Relaxed crystal structures

BePdF6 (P4/n), relaxed in r2SCAN+rVV10:
{"group": "P4/n", "origin": 2, "cell": {"a": 6.07, "c": 6.324}, "sites": [["Be", "2a", 0.25, 0.75, 0], ["Pd", "2c", 0.25, 0.25, 0.1502], ["F", "2c", 0.25, 0.25, 0.4472], ["F", "2c", 0.25, 0.25, 0.8504], ["F", "8g", 0.56, 0.3211, 0.1513]]}

PdF4 (Cmce), relaxed in r2SCAN+rVV10:
{"group": "Cmce", "cell": {"a": 5.391, "b": 9.392, "c": 4.593}, "sites": [["Pd", "4a", 0, 0, 0], ["F", "8e", 0.25, 0.0894, 0.25], ["F", "8f", 0, 0.158, 0.7483]]}

BePdF6 (P-1), relaxed in r2SCAN+rVV10:
{"group": "P-1", "cell": {"a": 4.833, "b": 6.109, "c": 6.168, "alpha": 93.88, "beta": 82.39, "gamma": 95.83}, "sites": [["Be", "2i", 0.1895, 0.734, 0.1093], ["Pd", "2i", 0.2438, 0.2481, 0.2408], ["F", "2i", 0.3461, 0.948, 0.2054], ["F", "2i", 0.145, 0.5487, 0.2798], ["F", "2i", 0.0998, 0.2197, 0.95], ["F", "2i", 0.6243, 0.3534, 0.0953], ["F", "2i", 0.8916, 0.1484, 0.3709], ["F", "2i", 0.373, 0.276, 0.511]]}

BePdF6 (P-1), relaxed in r2SCAN:
{"group": "P-1", "cell": {"a": 4.935, "b": 6.144, "c": 6.345, "alpha": 92.92, "beta": 82.3, "gamma": 95.25}, "sites": [["Be", "2i", 0.1921, 0.7343, 0.1045], ["Pd", "2i", 0.2413, 0.2474, 0.2354], ["F", "2i", 0.335, 0.9467, 0.2026], ["F", "2i", 0.152, 0.5488, 0.2724], ["F", "2i", 0.0929, 0.2248, 0.9551], ["F", "2i", 0.616, 0.3458, 0.0909], ["F", "2i", 0.8966, 0.1551, 0.3671], ["F", "2i", 0.3741, 0.2702, 0.4949]]}

BePdF6 (P-1), relaxed in r2SCAN+rVV10:
{"group": "P-1", "cell": {"a": 4.82, "b": 4.791, "c": 8.362, "alpha": 70.75, "beta": 91.5, "gamma": 100.96}, "sites": [["Be", "2i", 0.7992, 0.8739, 0.346], ["Pd", "2i", 0.2342, 0.501, 0.2541], ["F", "2i", 0.6007, 0.768, 0.2185], ["F", "2i", 0.8717, 0.2291, 0.2895], ["F", "2i", 0.0759, 0.7487, 0.3671], ["F", "2i", 0.3548, 0.241, 0.4763], ["F", "2i", 0.3759, 0.2703, 0.1498], ["F", "2i", 0.1233, 0.7443, 0.0517]]}

BePdF6 (P1), relaxed in r2SCAN+rVV10:
{"group": "P1", "cell": {"a": 4.78, "b": 4.742, "c": 4.785, "alpha": 80.33, "beta": 60.43, "gamma": 101.17}, "sites": [["Pd", "1a", 0, 0, 0], ["Be", "1a", 0.4588, 0.3706, 0.2112], ["F", "1a", 0.4017, 0.2625, 0.9429], ["F", "1a", 0.5977, 0.7289, 0.0702], ["F", "1a", 0.7275, 0.2504, 0.2332], ["F", "1a", 0.1205, 0.2651, 0.5596], ["F", "1a", 0.2504, 0.7687, 0.7762], ["F", "1a", 0.9001, 0.7596, 0.4055]]}

BePdF6 (P-1), relaxed in r2SCAN+rVV10:
{"group": "P-1", "cell": {"a": 4.776, "b": 5.41, "c": 7.432, "alpha": 79.6, "beta": 102.72, "gamma": 107.3}, "sites": [["Pd", "2i", 0.2616, 0.2536, 0.744], ["Be", "2i", 0.8853, 0.6678, 0.7079], ["F", "2i", 0.5331, 0.586, 0.679], ["F", "2i", 0.9941, 0.918, 0.8115], ["F", "2i", 1.0133, 0.4439, 0.8186], ["F", "2i", 0.0257, 0.263, 0.4869], ["F", "2i", 0.4729, 0.2448, 0.9841], ["F", "2i", 0.4939, 0.0839, 0.6706]]}

BePdF6 (P-1), relaxed in r2SCAN+rVV10:
{"group": "P-1", "cell": {"a": 4.802, "b": 5.388, "c": 8.64, "alpha": 110.27, "beta": 81.72, "gamma": 107.62}, "sites": [["Pd", "2i", 0.1774, 0.4139, 0.7186], ["Be", "2i", 0.8162, 0.8021, 0.6835], ["F", "2i", 0.4747, 0.7052, 0.6616], ["F", "2i", 0.8847, 0.1198, 0.7766], ["F", "2i", 0.911, 0.6582, 0.7845], ["F", "2i", 0.0308, 0.2563, 0.4901], ["F", "2i", 0.3075, 0.5598, 0.9306], ["F", "2i", 0.4314, 0.1939, 0.6554]]}
